Relaxed structures from a DFT study of an O vacancy near the interface of Al2O3 on Al0.25Ga0.75N(0001)

They can include metastable forms and reference structures, such as a clean host or a free molecule. Learned potentials proposed many of the starting structures, and made any amorphous part.

A reaction's end (Al71Ga56H5N75O78, charge +1), relaxed in HSE06:
285
Lattice="11.4785 0 0 -0.4415 11.47 0 -0.3357 -0.4538 23.5157" pbc="T T T"
N 3.481 0.899 0.015
N 5.586 3.176 0.009
N 2.529 4.011 0.117
N 10.942 4.816 0.148
N 0.801 10.106 0.073
N 0.346 1.698 0.208
N 8.715 2.4 0.178
N 4.708 6.31 0.229
N 6.914 8.607 0.23
N 3.944 9.341 0.248
N 6.53 0.176 0.324
N 1.726 7.092 0.281
N 10.032 7.855 0.324
N 9.107 10.927 0.333
N 7.84 5.545 0.366
Al 5.158 1.456 0.732
Ga 2.177 2.189 0.733
Ga 10.489 3.021 0.791
Ga 7.327 3.686 0.75
Ga 4.314 4.476 0.772
Ga 1.233 5.269 0.823
Ga 0.344 8.369 0.845
Ga 2.561 10.631 0.762
Ga 10.951 11.345 0.814
Al 8.28 0.703 0.908
Ga 9.652 6.056 0.913
Ga 6.465 6.851 0.899
Al 3.468 7.596 0.857
Ga 8.667 9.098 0.922
Al 5.651 9.851 0.879
N 5.166 1.409 2.67
N 2.148 2.18 2.702
N 10.509 2.982 2.726
N 7.391 3.734 2.711
N 4.316 4.498 2.725
N 3.389 7.572 2.741
N 2.548 10.68 2.722
N 8.235 0.692 2.775
N 1.239 5.312 2.768
N 9.622 6.03 2.831
N 6.502 6.822 2.813
N 0.386 8.319 2.794
N 8.72 9.101 2.836
N 5.65 9.906 2.762
N 10.942 11.382 2.754
Al 3.437 0.939 3.341
Ga 5.626 3.2 3.344
Al 6.493 0.195 3.353
Ga 0.364 1.702 3.367
Ga 8.732 2.48 3.38
Ga 2.548 3.982 3.354
Ga 10.959 4.753 3.419
Ga 7.827 5.518 3.393
Ga 4.727 6.293 3.387
Al 1.673 7.059 3.385
Ga 10.072 7.834 3.421
Ga 6.948 8.61 3.443
Ga 3.859 9.378 3.361
Ga 0.806 10.126 3.401
Ga 9.163 10.899 3.41
N 6.518 0.189 5.248
N 3.404 0.905 5.255
N 0.312 1.728 5.317
N 8.782 2.484 5.326
N 5.642 3.221 5.289
N 2.544 3.983 5.3
N 7.81 5.551 5.332
N 4.785 6.32 5.33
N 1.661 7.044 5.28
N 3.837 9.394 5.306
N 0.824 10.135 5.344
N 10.931 4.712 5.363
N 10.035 7.851 5.359
N 6.987 8.577 5.381
N 9.171 10.848 5.356
Ga 8.284 0.686 5.936
Ga 5.172 1.435 5.91
Ga 2.096 2.199 5.949
Ga 7.413 3.74 5.932
Ga 4.316 4.511 5.905
Ga 9.607 6.035 5.937
Al 6.526 6.816 5.922
Ga 3.422 7.592 5.928
Ga 5.627 9.88 5.928
Al 2.549 10.639 5.928
Ga 11.39 -0.075 5.969
Al 10.506 2.962 5.96
Ga 1.227 5.262 5.963
Ga 0.35 8.338 5.95
Al 8.734 9.098 5.952
N 4.272 4.5 7.838
N 6.534 6.813 7.804
N 8.755 9.107 7.841
N 2.568 10.612 7.825
N -0.055 -0.047 7.922
N 8.288 0.711 7.888
N 5.163 1.449 7.855
N 2.061 2.232 7.921
N 10.503 2.909 7.863
N 7.44 3.705 7.876
N 1.257 5.232 7.932
N 9.622 6.018 7.872
N 3.434 7.629 7.875
N 0.353 8.322 7.893
N 5.586 9.883 7.869
Ga 5.629 3.239 8.439
Ga 4.759 6.304 8.416
Ga 6.962 8.624 8.444
Ga 6.506 0.197 8.505
Ga 3.397 0.924 8.506
Al 0.334 1.692 8.542
Al 8.753 2.454 8.46
Al 2.575 3.973 8.48
Ga 10.912 4.723 8.507
Ga 7.843 5.53 8.469
Ga 1.683 7.059 8.513
Ga 10.062 7.801 8.509
Al 3.858 9.385 8.472
Ga 0.812 10.101 8.54
Ga 9.199 10.894 8.508
N 8.785 2.475 10.338
N 4.772 6.281 10.333
N 5.607 3.271 10.37
N 2.658 3.979 10.386
N 7.816 5.541 10.413
N 6.942 8.7 10.376
N 3.859 9.417 10.366
N 6.472 0.207 10.464
N 3.371 0.89 10.47
N 0.309 1.68 10.486
N 10.884 4.703 10.475
N 1.7 7.031 10.482
N 10.068 7.765 10.453
N 0.854 10.047 10.502
N 9.219 10.89 10.453
Ga 7.41 3.72 10.901
Ga 1.244 5.201 10.884
Ga 5.129 1.509 11.007
Ga 2.088 2.228 11.049
Al 10.468 2.934 11.029
Al 4.388 4.563 10.976
Ga 6.507 6.867 10.954
Ga 3.501 7.601 10.968
Ga 8.752 9.111 10.996
Al 5.599 9.909 10.985
Ga 8.289 0.697 11.053
Ga 0.346 8.258 11.141
Al 2.557 10.602 11.103
Ga -0.054 -0.182 11.184
Ga 9.545 6.014 11.159
H 8.338 0.75 12.594
O 7.34 3.354 12.726
O 4.754 4.759 12.74
O 1.189 4.981 12.713
O 6.604 7.34 12.721
O 5.338 9.904 12.725
O 4.745 1.994 12.823
O 3.886 7.48 12.77
O 9.074 8.961 12.818
O 10.423 2.966 12.854
O 2.595 10.783 12.899
O 1.873 2.404 12.972
O 9.015 6.119 12.992
O 0.249 7.869 13.042
O -0.236 10.719 12.992
Al 8.163 7.645 13.541
Al 5.692 3.362 13.585
Al 0.528 3.555 13.65
Al 8.769 2.826 13.707
Al 5.33 8.293 13.685
Al 4.011 6.038 13.784
Al 0.86 6.367 13.768
Al 4.167 10.727 13.825
Al 3.326 2.119 13.942
Al 10.582 9.179 13.936
Al 1.148 11.134 14.181
O 8.713 1.278 14.629
O -0.342 5.342 14.573
O 2.429 6.166 14.644
O 6.975 8.562 14.74
O 5.559 0.384 14.808
O 4.121 3.498 14.787
Al 9.357 5.703 14.761
O 5.111 6.779 14.916
O 4.252 9.301 14.864
O 3.118 0.662 14.982
O 6.687 2.886 15.042
O 9.018 3.957 14.991
O 9.62 7.605 14.968
O 0.462 0.79 15.068
O 0.766 9.636 15.125
O 9.495 10.188 15.111
Al 10.189 0.436 15.251
Al 7.057 1.078 15.416
O 0.859 3.342 15.391
O 7.542 5.86 15.524
Al 8.018 9.543 15.816
Al 6.523 7.245 15.993
Al 7.507 4.127 16.096
Al 4.53 0.737 16.333
Al -0.082 4.735 16.3
Al 2.373 6.35 16.409
O 7.283 11.005 16.394
Al 0.561 1.923 16.544
Al 4.285 3.835 16.499
Al 4.047 9.022 16.551
O 2.534 8.094 16.747
O 10.334 1.257 16.787
O 9.779 5.693 16.756
Al 1.005 9.103 16.772
O 0.76 6.136 16.861
Al 9.66 7.483 16.868
O 6.159 1.328 17.024
O 8.003 8.178 16.957
O 3.813 2.251 17.108
O 5.879 4.404 17.079
O 5.332 7.953 17.234
O 3.253 5.082 17.281
O 10.819 8.774 17.3
O 3.959 10.654 17.298
O -0.2 3.408 17.541
O 8.509 3.692 17.587
Al 7.169 0.269 17.908
Al 9.618 2.375 17.923
O 1.528 1.339 18.007
Al 9.125 5.25 18.432
O 1.574 9.803 18.369
O 8.475 1.112 18.646
Al 3.181 2.212 18.75
Al 5.75 4.572 18.82
O 9.693 7.085 18.814
Al 5.093 7.61 18.966
Al 10.281 9.23 18.96
Al 1.521 -0.091 19.107
O 5.902 10.708 19.09
O 2.086 3.595 19.236
Al 2.901 5.228 19.248
O 8.681 10.029 19.233
Al 4.074 10.574 19.204
O -0.635 10.939 19.157
Al 0.246 3.389 19.339
O 4.632 5.939 19.254
O 3.75 8.736 19.289
O 7.439 5.029 19.379
O 1.662 6.556 19.381
Al 9.837 0.389 19.547
O 3.392 0.537 19.472
O 10.539 2.071 19.48
O 4.778 3.228 19.517
O 10.615 4.853 19.461
Al 1.934 8.363 19.534
Al -0.232 6.588 19.695
Al 7.103 9.602 19.742
O 6.561 7.977 19.81
O 0.097 8.424 19.939
Al 7.423 4.219 20.916
O 1.569 -0.34 21.017
O 6.884 2.472 21.131
O 0.53 3.597 21.226
O 3.095 5.04 21.181
O 3.981 10.557 21.193
O 9.271 0.509 21.289
O 2.043 8.604 21.345
O 3.397 2.217 21.435
Al 5.129 2.931 21.423
O 10.713 6.321 21.447
O 9.016 3.711 21.474
O 5.807 4.705 21.501
O 7.167 9.737 21.508
Al 3.162 0.376 21.55
O 4.862 7.581 21.594
O 10.04 9.231 21.634
Al 0.452 9.518 21.64
Al 2.226 3.585 21.747
Al 8.446 1.992 21.84
Al 10.595 4.535 21.76
Al 6.746 7.955 21.779
Al 4.497 5.859 21.879
Al 3.685 8.932 21.889
Al 9.441 7.474 21.987
Al 8.729 10.363 22.029
H 0.011 1.221 22.705
H 6.229 -0.364 22.82
H 1.365 6.668 22.777
H 7.531 5.332 22.896
